Relaxed structures: Fm-3m Ag(111) on I-42d CaGeN2(101)

13 cells of Ag(111) on 4 of CaGeN2(101), with [3-41] along [1-1-1]; the film is strained by +4.4% and −1.1% in the plane and −1.1% along its normal. The learned potential PET-MAD placed the film on the substrate, for up to three pairs of terminations. DFT then relaxed up to 6 Å on each side of the interface, with the rest of the substrate held and the rest of the film rigid, and the same atoms of each slab alone.

The interface (Ag65Ca40Ge40N80), relaxed in r2SCAN+rVV10:
225
Lattice="-4.7829 9.2816 0 -10.4415 0 0 0 0 46.08" pbc="T T F"
N -6.64 3.021 6.843
N -14.252 7.662 6.843
Ca -4.53 2.388 6.995
Ca -12.143 7.029 6.995
Ca -8.537 1.964 7.341
Ca -5.708 6.604 7.341
N -9.673 4.032 8.304
N -4.566 4.296 8.292
N -6.843 8.672 8.304
N -12.178 8.937 8.292
Ge -6.393 3.809 8.454
Ge -14.005 8.45 8.454
Ge -11.408 3.921 8.707
Ge -8.579 8.562 8.707
N -4.733 0.785 8.896
N -12.345 5.426 8.896
N -9.923 0.73 9.155
N -7.094 5.37 9.155
Ge -1.284 0.72 9.44
Ge -8.896 5.361 9.44
Ge -6.537 0.735 9.492
N -1.768 2.534 9.5
Ge -3.708 5.375 9.492
N -9.381 7.174 9.5
N -6.872 2.538 9.777
N -4.043 7.179 9.777
Ca -3.96 2.374 10.449
Ca -11.572 7.015 10.449
Ca -9.109 2.42 10.584
Ca -6.28 7.061 10.584
N -1.996 0.127 11.082
N -4.175 4.627 11.139
N -9.608 4.768 11.082
N -11.787 9.268 11.139
Ca -6.458 3.982 11.633
Ca -14.07 8.622 11.633
Ca -11.823 3.974 11.694
Ca -8.994 8.615 11.694
N -10.169 1.425 12.521
N -4.948 1.425 12.521
N -12.56 6.066 12.521
N -7.34 6.066 12.521
Ge -6.737 0.924 12.719
Ge -1.516 0.924 12.719
Ge -9.128 5.565 12.719
Ge -3.907 5.565 12.719
N -7.559 2.513 13.257
N -2.338 2.513 13.257
N -9.95 7.153 13.257
N -4.729 7.153 13.257
Ge -9.347 2.516 13.796
Ge -4.126 2.516 13.796
Ge -11.738 7.156 13.796
Ge -6.518 7.156 13.796
N -9.721 4.335 13.993
N -4.5 4.335 13.993
N -12.112 8.976 13.993
N -6.892 8.976 13.993
Ca -11.957 4.107 14.873
Ca -6.737 4.107 14.873
Ca -14.349 8.748 14.873
Ca -9.128 8.748 14.873
N -9.94 1.79 15.412
N -4.719 1.79 15.412
N -12.331 6.43 15.412
N -7.111 6.43 15.412
Ca -6.956 1.058 15.95
Ca -1.735 1.058 15.95
Ca -9.347 5.698 15.95
Ca -4.126 5.698 15.95
N -7.777 3.15 16.83
N -2.557 3.15 16.83
N -10.169 7.791 16.83
N -4.948 7.791 16.83
Ge -9.566 2.649 17.027
Ge -4.345 2.649 17.027
Ge -11.957 7.29 17.027
Ge -6.737 7.29 17.027
N -10.388 4.237 17.566
N -5.167 4.237 17.566
N -12.779 8.878 17.566
N -7.558 8.878 17.566
Ge -12.176 4.24 18.104
Ge -6.955 4.24 18.104
Ge -14.568 8.881 18.104
Ge -9.347 8.881 18.104
N -10.159 1.419 18.302
N -4.938 1.419 18.302
N -12.55 6.06 18.302
N -7.329 6.06 18.302
Ca -7.174 1.191 19.181
Ca -1.954 1.191 19.181
Ca -9.566 5.832 19.181
Ca -4.345 5.832 19.181
N -7.548 3.514 19.72
N -2.328 3.514 19.72
N -9.94 8.155 19.72
N -4.719 8.155 19.72
Ca -9.785 2.783 20.259
Ca -4.564 2.783 20.259
Ca -12.176 7.423 20.259
Ca -6.955 7.423 20.259
N -8.215 0.234 21.138
N -2.994 0.234 21.138
N -10.607 4.875 21.138
N -5.386 4.875 21.138
Ge -12.395 4.374 21.336
Ge -7.174 4.374 21.336
Ge -14.787 9.015 21.336
Ge -9.566 9.015 21.336
N -10.825 1.322 21.874
N -5.605 1.322 21.874
N -13.217 5.962 21.874
N -7.996 5.962 21.874
Ge -7.393 1.325 22.413
Ge -2.173 1.325 22.413
Ge -9.785 5.965 22.413
Ge -4.564 5.965 22.413
N -7.767 3.144 22.61
N -2.546 3.144 22.61
N -10.159 7.785 22.61
N -4.938 7.785 22.61
Ca -9.932 2.859 23.595
Ca -4.776 2.947 23.552
Ca -7.109 7.492 23.61
Ca -12.378 7.558 23.583
N -8.084 0.614 23.985
N -2.679 0.559 24.032
N -10.249 5.199 24.032
N -5.245 5.273 23.998
Ca -15.114 9.202 24.425
Ca -7.494 4.538 24.458
Ca -9.752 9.179 24.492
Ca -12.534 4.473 24.577
N -5.915 1.866 25.499
Ge -7.727 1.427 25.623
Ge -4.869 6.097 25.625
N -13.489 6.469 25.58
Ge -2.501 1.38 25.724
Ge -10.075 6.04 25.71
N -11.106 1.744 25.768
N -8.586 3.052 25.942
N -8.233 6.331 25.857
N -10.912 7.681 25.879
N -5.729 7.722 25.936
N -3.346 3.007 25.998
Ge -5.066 3.026 26.708
N -10.967 4.745 26.713
Ge -12.565 7.645 26.716
N -3.306 0.085 26.801
Ge -10.25 3.055 26.808
Ge -7.368 7.665 26.844
N -8.273 0.149 26.854
N -5.418 4.845 26.865
Ca -0.054 0.066 27.481
Ca -5.593 0.202 27.503
Ca -7.6 4.561 27.54
Ca -2.755 4.849 27.534
N -5.707 2.469 28.388
N -12.559 6.98 28.465
Ag -10.376 2.794 29.526
Ag -6.45 7.055 29.542
Ag -11.075 5.651 29.71
Ag -7.624 2.078 29.779
Ag -5.427 4.239 29.847
Ag -2.063 0.596 29.919
Ag -3.701 6.541 29.942
Ag -9.052 7.776 29.982
Ag -11.851 8.483 29.984
Ag -4.745 1.377 30.07
Ag -2.653 3.414 30.137
Ag -9.75 0.078 30.229
Ag -8.4 4.953 30.213
Ag -6.498 0.781 32.212
Ag -10.085 4.366 32.229
Ag -12.767 5.174 32.216
Ag -5.114 5.801 32.164
Ag -10.625 7.197 32.238
Ag -5.775 8.577 32.245
Ag -3.713 0.113 32.273
Ag -9.169 1.685 32.273
Ag -1.528 2.153 32.27
Ag -4.363 2.993 32.321
Ag -7.115 3.654 32.256
Ag -7.83 6.563 32.319
Ag -13.403 7.966 32.341
Ag -8.11 0.302 34.571
Ag -10.887 1.016 34.571
Ag -3.223 1.73 34.571
Ag -6.001 2.444 34.571
Ag -8.778 3.158 34.571
Ag -11.556 3.872 34.571
Ag -3.892 4.586 34.571
Ag -6.669 5.3 34.571
Ag -9.447 6.014 34.571
Ag -12.224 6.728 34.571
Ag -4.56 7.442 34.571
Ag -7.338 8.156 34.571
Ag -10.115 8.87 34.571
Ag -2.054 0.479 36.877
Ag -4.831 1.193 36.877
Ag -7.609 1.907 36.877
Ag -10.386 2.621 36.877
Ag -2.722 3.335 36.877
Ag -5.5 4.049 36.877
Ag -8.277 4.763 36.877
Ag -11.055 5.476 36.877
Ag -3.391 6.191 36.877
Ag -6.168 6.904 36.877
Ag -8.945 7.618 36.877
Ag -11.723 8.332 36.877
Ag -14.501 9.046 36.877
Ag -6.442 0.66 39.198
Ag -9.22 1.374 39.198
Ag -1.556 2.088 39.198
Ag -4.333 2.802 39.198
Ag -7.111 3.516 39.198
Ag -9.888 4.23 39.198
Ag -12.665 4.944 39.198
Ag -5.002 5.658 39.198
Ag -7.779 6.372 39.198
Ag -10.556 7.086 39.198
Ag -13.334 7.8 39.198
Ag -5.67 8.514 39.198
Ag -8.447 9.228 39.198

The strained slab of Fm-3m Ag(111) alone (Ag65), relaxed in r2SCAN+rVV10:
65
Lattice="-4.7829 9.2816 0 -10.4415 0 0 0 0 22.4" pbc="T T F"
Ag -2.119 0.613 6.618
Ag -4.896 1.331 6.618
Ag -7.674 2.044 6.618
Ag -10.451 2.759 6.618
Ag -2.788 3.469 6.617
Ag -5.564 4.186 6.618
Ag -8.342 4.9 6.618
Ag -11.121 5.613 6.619
Ag -3.457 6.326 6.618
Ag -6.234 7.041 6.618
Ag -9.011 7.757 6.619
Ag -11.788 8.47 6.618
Ag -14.565 9.184 6.618
Ag -3.729 0.073 8.91
Ag -6.507 0.786 8.909
Ag -9.284 1.499 8.91
Ag -1.62 2.214 8.908
Ag -4.398 2.928 8.909
Ag -7.175 3.642 8.909
Ag -9.952 4.356 8.909
Ag -12.731 5.068 8.909
Ag -5.067 5.784 8.91
Ag -7.845 6.498 8.909
Ag -10.622 7.211 8.909
Ag -13.399 7.924 8.909
Ag -5.734 8.64 8.91
Ag -8.111 0.262 11.206
Ag -10.889 0.976 11.206
Ag -3.225 1.69 11.206
Ag -6.002 2.403 11.206
Ag -8.78 3.117 11.206
Ag -11.557 3.831 11.206
Ag -3.893 4.545 11.206
Ag -6.671 5.259 11.206
Ag -9.448 5.973 11.206
Ag -12.226 6.687 11.206
Ag -4.562 7.401 11.206
Ag -7.339 8.115 11.206
Ag -10.117 8.829 11.206
Ag -2.055 0.438 13.512
Ag -4.832 1.152 13.512
Ag -7.61 1.866 13.512
Ag -10.387 2.58 13.512
Ag -2.724 3.294 13.512
Ag -5.501 4.008 13.512
Ag -8.278 4.722 13.512
Ag -11.056 5.436 13.512
Ag -3.392 6.15 13.512
Ag -6.17 6.864 13.512
Ag -8.947 7.578 13.512
Ag -11.725 8.292 13.512
Ag -14.502 9.006 13.512
Ag -6.444 0.62 15.833
Ag -9.221 1.333 15.833
Ag -1.557 2.047 15.833
Ag -4.335 2.761 15.833
Ag -7.112 3.475 15.833
Ag -9.889 4.189 15.833
Ag -12.667 4.903 15.833
Ag -5.003 5.617 15.833
Ag -7.78 6.331 15.833
Ag -10.558 7.045 15.833
Ag -13.335 7.759 15.833
Ag -5.671 8.473 15.833
Ag -8.449 9.187 15.833

The interface (Ag65Ca40Ge40N80), relaxed in r2SCAN+rVV10:
225
Lattice="-4.7829 9.2816 0 -10.4415 0 0 0 0 48" pbc="T T F"
Ca -5.76 1.065 7.397
Ca -13.372 5.706 7.397
N -6.769 2.974 7.466
N -3.939 7.614 7.466
Ca -8.799 2.123 7.986
Ca -5.97 6.764 7.986
N -4.592 4.623 8.752
N -12.204 9.264 8.752
Ge -6.302 3.836 8.98
N -9.71 4.057 9.007
Ge -13.914 8.477 8.98
N -6.881 8.697 9.007
Ge -11.428 3.895 9.444
Ge -8.599 8.536 9.444
N -4.779 0.741 9.585
N -12.391 5.381 9.585
N -9.93 0.743 9.734
N -7.101 5.384 9.734
Ge -1.266 0.715 10.13
Ge -8.878 5.356 10.13
Ge -6.589 0.816 10.175
Ge -3.76 5.457 10.175
N -1.736 2.525 10.303
N -9.348 7.166 10.303
N -6.707 2.641 10.437
N -3.878 7.282 10.437
Ca -4.024 2.41 11.029
Ca -11.636 7.051 11.029
Ca -9.054 2.386 11.241
Ca -6.225 7.027 11.241
N -7.098 0.049 11.773
N -1.935 0.066 11.768
N -9.547 4.707 11.768
N -4.268 4.69 11.773
Ca -6.487 3.998 12.308
Ca -14.099 8.639 12.308
Ca -11.767 3.96 12.392
Ca -8.937 8.6 12.392
N -10.169 1.425 13.183
N -4.948 1.425 13.183
N -12.56 6.066 13.183
N -7.34 6.066 13.183
Ge -6.737 0.924 13.381
Ge -1.516 0.924 13.381
Ge -9.128 5.565 13.381
Ge -3.907 5.565 13.381
N -7.559 2.513 13.919
N -2.338 2.513 13.919
N -9.95 7.153 13.919
N -4.729 7.153 13.919
Ge -9.347 2.516 14.458
Ge -4.126 2.516 14.458
Ge -11.738 7.156 14.458
Ge -6.518 7.156 14.458
N -9.721 4.335 14.655
N -4.5 4.335 14.655
N -12.112 8.976 14.655
N -6.892 8.976 14.655
Ca -11.957 4.107 15.535
Ca -6.737 4.107 15.535
Ca -14.349 8.748 15.535
Ca -9.128 8.748 15.535
N -9.94 1.79 16.074
N -4.719 1.79 16.074
N -12.331 6.43 16.074
N -7.111 6.43 16.074
Ca -6.956 1.058 16.612
Ca -1.735 1.058 16.612
Ca -9.347 5.698 16.612
Ca -4.126 5.698 16.612
N -7.777 3.15 17.492
N -2.557 3.15 17.492
N -10.169 7.791 17.492
N -4.948 7.791 17.492
Ge -9.566 2.649 17.689
Ge -4.345 2.649 17.689
Ge -11.957 7.29 17.689
Ge -6.737 7.29 17.689
N -10.388 4.237 18.228
N -5.167 4.237 18.228
N -12.779 8.878 18.228
N -7.558 8.878 18.228
Ge -12.176 4.24 18.766
Ge -6.955 4.24 18.766
Ge -14.568 8.881 18.766
Ge -9.347 8.881 18.766
N -10.159 1.419 18.964
N -4.938 1.419 18.964
N -12.55 6.06 18.964
N -7.329 6.06 18.964
Ca -7.174 1.191 19.843
Ca -1.954 1.191 19.843
Ca -9.566 5.832 19.843
Ca -4.345 5.832 19.843
N -7.548 3.514 20.382
N -2.328 3.514 20.382
N -9.94 8.155 20.382
N -4.719 8.155 20.382
Ca -9.785 2.783 20.92
Ca -4.564 2.783 20.92
Ca -12.176 7.423 20.92
Ca -6.955 7.423 20.92
N -8.215 0.234 21.8
N -2.994 0.234 21.8
N -10.607 4.875 21.8
N -5.386 4.875 21.8
Ge -12.395 4.374 21.998
Ge -7.174 4.374 21.998
Ge -14.787 9.015 21.998
Ge -9.566 9.015 21.998
N -10.825 1.322 22.536
N -5.605 1.322 22.536
N -13.217 5.962 22.536
N -7.996 5.962 22.536
Ge -7.393 1.325 23.075
Ge -2.173 1.325 23.075
Ge -9.785 5.965 23.075
Ge -4.564 5.965 23.075
N -7.767 3.144 23.272
N -2.546 3.144 23.272
N -10.159 7.785 23.272
N -4.938 7.785 23.272
Ca -10.016 2.922 24.069
Ca -7.187 7.565 24.067
Ca -4.746 2.9 24.15
Ca -12.354 7.528 24.179
N -7.944 0.546 24.675
N -2.826 0.595 24.664
N -10.44 5.243 24.668
N -5.107 5.197 24.68
Ca -12.674 4.552 25.239
Ca -9.848 9.201 25.246
Ca -7.289 4.405 25.412
Ca -14.893 9.052 25.434
N -11.126 1.807 26.144
N -5.903 2.16 26.06
N -8.296 6.446 26.149
N -13.493 6.775 26.141
Ge -7.582 1.403 26.255
Ge -2.497 1.417 26.318
Ge -4.751 6.047 26.261
Ge -10.11 6.056 26.331
N -8.541 2.977 26.728
N -5.708 7.618 26.738
N -3.25 3.023 26.75
N -10.858 7.662 26.786
Ge -10.293 3.111 27.028
Ge -7.462 7.753 27.027
N -3.331 0.091 27.374
N -10.952 4.727 27.379
Ge -4.978 3.072 27.452
Ge -12.574 7.722 27.52
N -7.948 0.299 27.695
N -5.095 4.935 27.695
Ca -2.567 4.651 28.489
Ca -10.133 9.272 28.527
Ca -7.815 2.348 28.925
Ca -4.988 6.953 28.926
N -5.534 2.249 28.987
N -13.087 6.954 29.16
Ag -5.016 2.664 31.049
Ag -11.702 6.247 31.009
Ag -13.531 8.391 31.033
Ag -8.85 6.939 31.247
Ag -3.123 0.488 31.278
Ag -10.701 1.192 31.266
Ag -9.783 4.066 31.266
Ag -6.943 4.824 31.302
Ag -2.147 3.306 31.351
Ag -4.098 5.422 31.434
Ag -6.063 7.662 31.491
Ag -10.75 9.056 31.465
Ag -7.93 1.877 31.645
Ag -4.774 1.023 33.607
Ag -1.929 1.612 33.619
Ag -6.621 3.148 33.644
Ag -3.84 3.74 33.601
Ag -11.459 4.596 33.562
Ag -8.589 5.218 33.604
Ag -13.329 6.696 33.577
Ag -10.511 7.29 33.587
Ag -4.755 8.826 33.607
Ag -7.637 0.146 33.68
Ag -9.612 2.435 33.687
Ag -5.742 5.953 33.664
Ag -7.718 8.111 33.663
Ag -1.656 0.002 35.927
Ag -9.253 0.715 35.927
Ag -6.408 1.429 35.927
Ag -3.563 2.143 35.927
Ag -11.16 2.857 35.927
Ag -8.315 3.571 35.927
Ag -5.47 4.285 35.927
Ag -2.625 4.999 35.927
Ag -10.222 5.713 35.927
Ag -7.377 6.427 35.927
Ag -4.532 7.141 35.927
Ag -12.129 7.855 35.927
Ag -9.284 8.569 35.927
Ag -3.304 0.468 38.234
Ag -10.901 1.182 38.234
Ag -8.056 1.896 38.234
Ag -5.211 2.61 38.234
Ag -2.367 3.324 38.234
Ag -9.963 4.038 38.234
Ag -7.118 4.752 38.234
Ag -4.274 5.466 38.234
Ag -11.87 6.18 38.234
Ag -9.025 6.894 38.234
Ag -6.18 7.608 38.234
Ag -13.777 8.322 38.234
Ag -10.932 9.036 38.234
Ag -7.792 0.22 40.555
Ag -4.947 0.934 40.555
Ag -2.102 1.648 40.555
Ag -9.699 2.362 40.555
Ag -6.854 3.076 40.555
Ag -4.009 3.79 40.555
Ag -11.605 4.504 40.555
Ag -8.761 5.218 40.555
Ag -5.916 5.932 40.555
Ag -13.512 6.646 40.555
Ag -10.668 7.36 40.555
Ag -7.823 8.074 40.555
Ag -4.978 8.788 40.555
